Relaxed structures from a DFT study of Si on Fe's site at the 1/2⟨111⟩ edge dislocation in Fe (Im-3m)

They can include metastable forms and reference structures, such as a clean host or a free molecule. Learned potentials proposed many of the starting structures, and made any amorphous part.

The defect in the perfect supercell (Fe215Si, net moment 481 μB), relaxed in RPBE with the first 40 atoms held:
216
Lattice="19.8285 0 0 9.9143 18.2137 3.5052 0 0 7.0104" pbc="T T T"
Fe 12.393 0 0
Fe 13.219 0 2.337
Fe 13.219 8.095 2.337
Fe 8.262 12.142 2.337
Fe 10.74 12.142 2.337
Fe 13.219 12.142 2.337
Fe 15.698 12.142 2.337
Fe 12.393 2.024 3.505
Fe 12.393 6.071 3.505
Fe 12.393 10.119 3.505
Fe 19.829 14.166 3.505
Fe 22.307 14.166 3.505
Fe 24.786 14.166 3.505
Fe 11.567 0 4.674
Fe 11.567 8.095 4.674
Fe 9.088 12.142 4.674
Fe 11.567 12.142 4.674
Fe 14.045 12.142 4.674
Fe 16.524 12.142 4.674
Fe 21.481 16.19 4.674
Fe 23.96 16.19 4.674
Fe 10.74 10.119 5.842
Fe 13.219 10.119 5.842
Fe 18.176 14.166 5.842
Fe 20.655 14.166 5.842
Fe 23.133 14.166 5.842
Fe 25.612 14.166 5.842
Fe 12.393 8.095 7.01
Fe 9.914 12.142 7.01
Fe 12.393 12.142 7.01
Fe 14.871 12.142 7.01
Fe 22.307 16.19 7.01
Fe 11.567 10.119 8.179
Fe 14.045 10.119 8.179
Fe 19.002 14.166 8.179
Fe 21.481 14.166 8.179
Fe 23.96 14.166 8.179
Fe 26.438 14.166 8.179
Fe 20.655 16.19 9.347
Fe 23.133 16.19 9.347
Fe 2.479 -0.001 0.001
Fe 4.957 0 0.002
Fe 7.437 -0.001 0
Fe 9.915 -0.001 0
Fe 14.871 -0.001 0
Fe 17.349 -0.001 0
Fe 1.651 2.02 1.171
Fe 4.117 2.039 1.16
Fe 6.608 2.022 1.17
Fe 9.09 2.023 1.169
Fe 11.567 2.023 1.169
Fe 14.045 2.023 1.168
Fe 16.523 2.024 1.167
Fe 19.003 2.024 1.166
Fe 6.607 6.072 1.17
Fe 9.09 6.071 1.169
Fe 11.567 6.072 1.169
Fe 14.045 6.072 1.168
Fe 21.479 6.076 1.17
Fe 0.827 -0.001 2.337
Fe 3.307 0 2.336
Fe 5.782 0.001 2.335
Fe 8.263 -0.001 2.337
Fe 10.741 -0.001 2.337
Fe 15.697 -0.001 2.337
Fe 18.176 -0.001 2.337
Fe 3.308 4.047 2.345
Fe 5.781 4.047 2.342
Fe 8.263 4.047 2.338
Fe 10.741 4.047 2.337
Fe 13.219 4.048 2.337
Fe 15.696 4.048 2.336
Fe 18.179 4.048 2.336
Fe 20.669 4.048 2.315
Fe 5.781 8.093 2.335
Fe 8.262 8.095 2.337
Fe 10.741 8.095 2.337
Fe 15.697 8.096 2.337
Fe 18.176 8.096 2.337
Fe 20.655 8.096 2.336
Fe 23.135 8.094 2.336
Fe 18.176 12.143 2.337
Fe 20.654 12.144 2.337
Fe 23.134 12.143 2.337
Fe 2.479 2.023 3.506
Fe 4.957 2.025 3.504
Fe 7.437 2.022 3.506
Fe 9.915 2.023 3.506
Fe 14.871 2.023 3.505
Fe 17.349 2.023 3.504
Fe 19.829 2.026 3.506
Fe 4.957 6.069 3.504
Fe 7.436 6.071 3.507
Fe 9.915 6.072 3.506
Fe 14.871 6.072 3.505
Fe 17.349 6.072 3.504
Fe 19.829 6.07 3.506
Fe 22.307 6.072 3.505
Fe 7.436 10.119 3.505
Fe 9.915 10.119 3.505
Fe 14.871 10.119 3.505
Fe 17.349 10.119 3.506
Fe 19.827 10.123 3.506
Fe 22.307 10.122 3.505
Fe 24.787 10.122 3.503
Fe 9.914 14.165 3.505
Fe 12.393 14.165 3.505
Fe 14.872 14.165 3.505
Fe 17.35 14.165 3.505
Fe 27.264 14.165 3.506
Fe 1.651 0 4.675
Fe 4.131 -0.001 4.674
Fe 6.61 -0.002 4.674
Fe 9.089 -0.001 4.674
Fe 14.045 -0.001 4.673
Fe 16.523 -0.001 4.673
Fe 19.005 0.001 4.676
Fe 4.117 4.047 4.695
Fe 6.607 4.047 4.675
Fe 9.09 4.047 4.675
Fe 11.567 4.047 4.673
Fe 14.045 4.048 4.673
Fe 16.523 4.048 4.673
Fe 19.005 4.048 4.668
Fe 21.478 4.048 4.665
Fe 6.61 8.096 4.673
Fe 9.089 8.096 4.674
Fe 14.045 8.096 4.673
Fe 16.523 8.096 4.673
Fe 19.004 8.094 4.676
Fe 21.479 8.094 4.674
Fe 23.959 8.095 4.673
Fe 6.61 12.143 4.673
Fe 19.002 12.144 4.674
Fe 21.481 12.143 4.674
Fe 23.96 12.144 4.674
Fe 9.088 16.188 4.675
Fe 11.566 16.188 4.674
Fe 14.046 16.188 4.673
Fe 16.525 16.188 4.674
Fe 19.003 16.189 4.673
Fe 26.438 16.189 4.674
Fe 3.307 2.019 5.84
Fe 5.784 2.023 5.844
Fe 8.263 2.023 5.843
Fe 10.741 2.023 5.842
Fe 13.219 2.024 5.842
Fe 15.696 2.023 5.841
Fe 18.178 2.022 5.84
Fe 3.306 6.075 5.84
Fe 5.783 6.071 5.844
Fe 8.263 6.071 5.843
Fe 10.741 6.072 5.842
Fe 13.219 6.071 5.842
Fe 15.696 6.072 5.841
Fe 18.178 6.072 5.84
Fe 5.784 10.12 5.841
Fe 8.262 10.119 5.842
Fe 15.697 10.119 5.842
Fe 18.176 10.12 5.842
Fe 20.655 10.12 5.843
Fe 23.134 10.12 5.841
Fe 8.262 14.165 5.842
Fe 10.74 14.164 5.842
Fe 13.219 14.165 5.842
Fe 15.698 14.164 5.841
Fe 20.67 2.04 5.851
Fe 20.669 6.055 5.85
Fe 0.001 0.001 7.008
Si 2.479 4.047 7.01
Fe 4.964 4.047 7.015
Fe 7.436 4.047 7.013
Fe 9.918 4.047 7.011
Fe 12.393 4.048 7.01
Fe 14.868 4.048 7.01
Fe 17.349 4.048 7.008
Fe 19.822 4.047 7.005
Fe 4.957 8.094 7.012
Fe 7.436 8.096 7.011
Fe 9.915 8.095 7.011
Fe 14.871 8.096 7.01
Fe 17.349 8.096 7.01
Fe 19.829 8.094 7.008
Fe 22.307 8.095 7.01
Fe 7.436 12.143 7.01
Fe 17.35 12.143 7.011
Fe 19.828 12.143 7.011
Fe 22.307 12.143 7.01
Fe 24.786 12.143 7.01
Fe 9.913 16.186 7.012
Fe 12.393 16.186 7.011
Fe 14.873 16.186 7.009
Fe 17.351 16.189 7.01
Fe 19.829 16.189 7.01
Fe 24.785 16.189 7.011
Fe 27.264 16.189 7.011
Fe 4.117 6.054 8.17
Fe 16.523 6.071 8.178
Fe 19.002 6.071 8.176
Fe 6.61 10.119 8.179
Fe 9.088 10.119 8.179
Fe 16.523 10.119 8.179
Fe 19.002 10.121 8.179
Fe 21.48 10.12 8.179
Fe 23.959 10.12 8.178
Fe 9.088 14.164 8.179
Fe 11.566 14.165 8.179
Fe 14.046 14.164 8.179
Fe 16.524 14.165 8.178
Fe 25.612 12.144 9.347
Fe 10.741 16.188 9.348
Fe 13.22 16.188 9.347
Fe 15.699 16.187 9.347
Fe 18.177 16.189 9.348
Fe 25.612 16.189 9.347
Fe 28.09 16.189 9.348
